Relaxed point defects in Ba2CaO3 (P-3m1)

Each is one defect in a periodic cell, named by the atoms that it adds and removes. Nearby atoms may have rearranged, and its site needn't be the most stable one. Unless it was free, the lattice is the bulk crystal's, which may come from another functional.

One interstitial P atom (Ba18Ca9O27P, charge +1), loosely relaxed in r2SCAN:
55
Lattice="-11.1831 0 0 -5.5916 -9.6849 0 -5.5916 3.2283 9.2813" pbc="T T T"
Ca -5.809 -3.42 0.048
Ca -9.476 -9.252 0.109
Ca -12.744 -3.404 0.091
O -14.926 -8.559 1.145
O -3.566 -2.308 1.144
O -9.306 -5.36 1.236
O -11.238 -8.475 1.344
O -7.601 -8.52 1.293
O -12.99 -5.402 1.291
O -5.659 -5.326 1.274
O -7.391 -2.268 1.26
O -11.12 -2.23 1.255
Ba -16.86 -7.485 2.644
Ba -9.215 -1.199 2.663
Ba -14.881 -4.278 2.79
Ba -13.021 -1.076 2.832
Ba -5.477 -1.136 2.79
Ba -13.12 -7.633 3.027
Ba -11.153 -4.361 3.033
Ba -7.483 -4.331 3.033
Ba -9.368 -7.5 3.098
O -6.946 -0.047 4.425
O -16.694 -3.296 4.523
O -13.097 -3.273 4.534
O -11.351 0.192 4.457
O -9.35 -3.156 4.591
O -14.698 0.009 4.582
O -11.283 -6.406 4.679
O -7.514 -6.408 4.653
P -9.803 0.694 4.748
O -15.366 -7.393 5.169
Ba -7.522 -1.944 6.131
Ba -14.931 -2.109 6.158
Ba -11.172 -2.047 6.234
Ba -5.494 1.08 6.227
Ba -13.072 -5.37 6.319
Ba -16.818 -5.324 6.253
Ba -9.344 -5.289 6.31
Ba -12.975 1.201 6.338
Ba -9.219 1.188 7.573
O -18.613 -4.26 7.899
O -11.286 -4.259 7.875
O -13.061 -1.062 7.929
O -7.076 2.284 7.914
O -14.952 -4.261 7.963
O -9.347 -1.294 8.015
O -16.753 -1.085 7.957
O -14.824 2.231 7.952
O -11.269 2.421 8.161
Ca -22.251 -6.448 9.161
Ca -18.65 -6.315 9.224
Ca -20.414 -3.236 9.198
Ca -16.804 -3.169 9.241
Ca -13.141 -3.179 9.202
Ca -14.886 -0.091 9.215

One interstitial P atom (Ba18Ca9O27P, charge +3), loosely relaxed in r2SCAN:
55
Lattice="-11.1831 0 0 -5.5916 -9.6849 0 -5.5916 3.2283 9.2813" pbc="T T T"
Ca -7.391 -6.409 0.017
Ca -9.329 -3.233 0.002
Ca -1.977 -3.206 0.023
Ca -3.817 -6.168 0.074
P -12.475 -7.85 0.816
O -11.414 -9.038 0.925
O -7.476 -8.639 1.283
O -13.873 -8.49 1.298
O -5.617 -5.408 1.302
O -9.277 -5.334 1.29
O -7.507 -2.313 1.263
O -11.166 -2.057 1.279
O -3.81 -2.06 1.255
O -13.322 -5.044 1.368
Ba -9.412 -7.546 2.92
Ba -11.262 -4.296 2.917
Ba -13.081 -1.109 2.912
Ba -16.828 -7.529 3.01
Ba -7.512 -4.323 3.027
Ba -15.031 -4.221 3.03
Ba -9.318 -1.072 2.994
Ba -5.697 -1.126 3.008
Ba -13.12 -7.32 3.625
O -7.489 -6.578 4.519
O -3.831 0.005 4.495
O -13.059 -3.276 4.637
O -9.31 -3.131 4.632
O -11.179 -0.009 4.56
O -7.487 -0.005 4.697
O -15.085 -6.353 4.791
O -11.047 -6.341 4.765
O -5.71 -3.183 4.769
Ba -13.098 0.973 6.125
Ba -14.877 -2.111 6.186
Ba -9.303 -5.362 6.315
Ba -11.205 -2.169 6.262
Ba -7.483 -2.086 6.295
Ba -5.577 1.06 6.343
Ba -16.833 -5.373 6.364
Ba -9.401 1.03 6.377
Ba -13.065 -5.251 6.464
O -11.284 2.003 7.846
O -14.936 -4.225 7.97
O -13.066 -1.11 7.957
O -9.37 -1.1 7.991
O -16.744 -0.99 7.953
O -14.97 2.141 7.952
O -7.519 2.18 7.951
O -11.08 -4.325 8.061
O -18.351 -4.365 8.534
Ca -16.381 -2.832 9.116
Ca -13.08 2.584 9.097
Ca -9.317 3.11 9.239
Ca -5.796 3.113 9.205
Ca -11.234 -0.096 9.265

One interstitial P atom (Ba18Ca9O27P, atomic moments summing to 0.6 μB), loosely relaxed in r2SCAN:
55
Lattice="-11.1831 0 0 -5.5916 -9.6849 0 -5.5916 3.2283 9.2813" pbc="T T T"
Ca -12.946 -3.184 0.002
Ca -9.303 -3.216 0.004
P -14.776 -8.606 1.11
O -7.623 -8.521 1.194
O -11.116 -8.63 1.257
O -9.268 -5.359 1.305
O -13.006 -5.331 1.268
O -5.499 -5.265 1.269
O -11.184 -2.398 1.291
O -7.297 -2.218 1.292
O -3.626 -2.088 1.275
O -10.463 0.353 1.773
Ba -14.808 -4.185 2.945
Ba -12.793 -0.97 2.878
Ba -9.28 -7.506 2.985
Ba -11.111 -4.301 3.01
Ba -7.4 -4.301 2.977
Ba -5.447 -1.042 2.972
Ba -12.866 -7.438 3.097
Ba -16.822 -7.324 3.082
Ba -9.145 -1.224 3.146
O -14.889 -6.408 4.556
O -16.736 -3.234 4.623
O -12.984 -3.138 4.594
O -14.824 0.032 4.596
O -7.314 0.051 4.621
O -18.67 -6.438 4.712
O -9.253 -3.303 4.721
O -11.069 0.009 4.705
O -11.142 -6.439 4.751
Ba -13.093 -5.295 6.213
Ba -16.773 -5.32 6.335
Ba -11.14 -2.151 6.294
Ba -14.86 -2.087 6.281
Ba -7.367 -2.099 6.31
Ba -12.976 1.039 6.261
Ba -9.239 1.111 6.263
Ba -5.492 1.13 6.363
Ba -9.273 -5.343 6.501
O -11.346 -4.295 7.915
O -18.548 -4.161 7.946
O -14.926 -4.233 7.919
O -16.714 -1.056 7.948
O -9.272 -0.993 7.927
O -11.064 2.129 7.92
O -7.459 2.192 7.919
O -13.004 -1.088 7.97
O -14.719 2.079 7.966
Ca -11.584 -6.291 9.133
Ca -12.73 2.935 9.238
Ca -14.927 -6.425 9.276
Ca -16.745 -3.215 9.262
Ca -13.112 -3.167 9.254
Ca -9.229 -2.849 9.251
Ca -11.134 -0.013 9.262

One interstitial P atom (Ba18Ca9O27P, charge +2, atomic moments summing to 0.6 μB), loosely relaxed in r2SCAN:
55
Lattice="-11.1831 0 0 -5.5916 -9.6849 0 -5.5916 3.2283 9.2813" pbc="T T T"
Ca -5.852 -3.483 0.042
Ca -9.515 -9.203 0.117
Ca -12.655 -3.364 0.109
O -3.537 -2.281 1.148
O -14.93 -8.547 1.237
O -9.312 -5.37 1.239
O -11.264 -8.464 1.339
O -7.627 -8.519 1.293
O -12.977 -5.375 1.275
O -5.673 -5.335 1.28
O -7.392 -2.293 1.25
O -11.077 -2.221 1.275
Ba -16.928 -7.455 2.611
Ba -9.181 -1.196 2.637
Ba -14.876 -4.266 2.759
Ba -13.019 -1.071 2.805
Ba -5.486 -1.139 2.783
Ba -13.082 -7.588 2.996
Ba -11.144 -4.351 3.049
Ba -7.516 -4.323 3.047
Ba -9.382 -7.497 3.108
O -6.98 -0.027 4.402
O -13.116 -3.305 4.536
O -5.54 -3.282 4.503
O -11.266 0.206 4.459
O -7.483 -6.436 4.637
O -9.356 -3.089 4.598
O -14.66 0.001 4.567
O -11.269 -6.401 4.689
P -9.801 0.674 4.864
O -15.309 -7.428 5.054
Ba -14.952 -2.115 6.143
Ba -7.528 -1.94 6.146
Ba -16.822 -5.309 6.247
Ba -5.482 1.063 6.213
Ba -13.071 -5.419 6.339
Ba -9.327 -5.293 6.296
Ba -11.229 -2.138 6.261
Ba -13.009 1.186 6.359
Ba -9.215 1.174 7.708
O -11.284 -4.296 7.877
O -18.615 -4.249 7.897
O -13.078 -1.082 7.929
O -7.037 2.216 7.934
O -14.805 2.268 7.943
O -14.95 -4.256 7.954
O -9.432 -1.307 7.977
O -16.745 -1.073 7.96
O -11.261 2.464 8.119
Ca -22.225 -6.455 9.146
Ca -18.638 -6.296 9.208
Ca -20.409 -3.219 9.193
Ca -13.194 -3.185 9.202
Ca -16.804 -3.14 9.235
Ca -14.878 -0.112 9.215

One interstitial Al atom (AlBa18Ca9O27, charge +3), relaxed in r2SCAN:
55
Lattice="-11.1831 0 0 -5.5916 -9.6849 0 -5.5916 3.2283 9.2813" pbc="T T T"
Ca -9.284 -3.258 0.003
Al -13.049 -7.552 0.662
O -14.506 -8.4 1.239
O -11.588 -8.391 1.243
O -7.457 -8.642 1.284
O -13.057 -5.872 1.257
O -9.257 -5.347 1.289
O -5.655 -5.347 1.288
O -7.457 -2.24 1.288
O -11.216 -2.138 1.288
O -3.697 -2.137 1.285
Ba -16.758 -7.524 2.975
Ba -9.338 -7.525 2.974
Ba -14.915 -4.33 2.982
Ba -11.181 -4.333 2.978
Ba -7.457 -4.313 3.039
Ba -13.049 -1.071 2.958
Ba -9.297 -1.068 2.968
Ba -5.615 -1.067 2.97
Ba -13.048 -7.53 3.593
O -7.459 -6.508 4.598
O -13.047 -3.284 4.583
O -9.359 -3.209 4.599
O -5.558 -3.205 4.6
O -11.132 0.024 4.586
O -3.779 0.022 4.587
O -15.013 -6.403 4.745
O -11.083 -6.402 4.747
O -7.459 -0.124 4.742
Ba -14.887 -2.143 6.198
Ba -11.211 -2.14 6.202
Ba -13.047 1.042 6.192
Ba -16.793 -5.369 6.346
Ba -9.301 -5.367 6.347
Ba -13.049 -5.301 6.396
Ba -7.457 -2.173 6.352
Ba -9.385 1.038 6.39
Ba -5.531 1.036 6.388
O -13.052 -1.078 7.943
O -14.892 -4.284 8.007
O -11.202 -4.286 8.006
O -16.748 -1.067 8.007
O -9.349 -1.068 8.006
O -14.909 2.117 8.002
O -11.193 2.118 8.004
O -7.456 2.155 8.003
O -18.638 -4.307 8.185
Ca -16.394 -3.008 9.199
Ca -9.702 -3.006 9.198
Ca -13.051 2.767 9.198
Ca -13.048 -3.178 9.28
Ca -11.225 -0.03 9.28
Ca -7.456 0.114 9.255
Ca -9.242 3.181 9.26
Ca -5.667 3.181 9.261
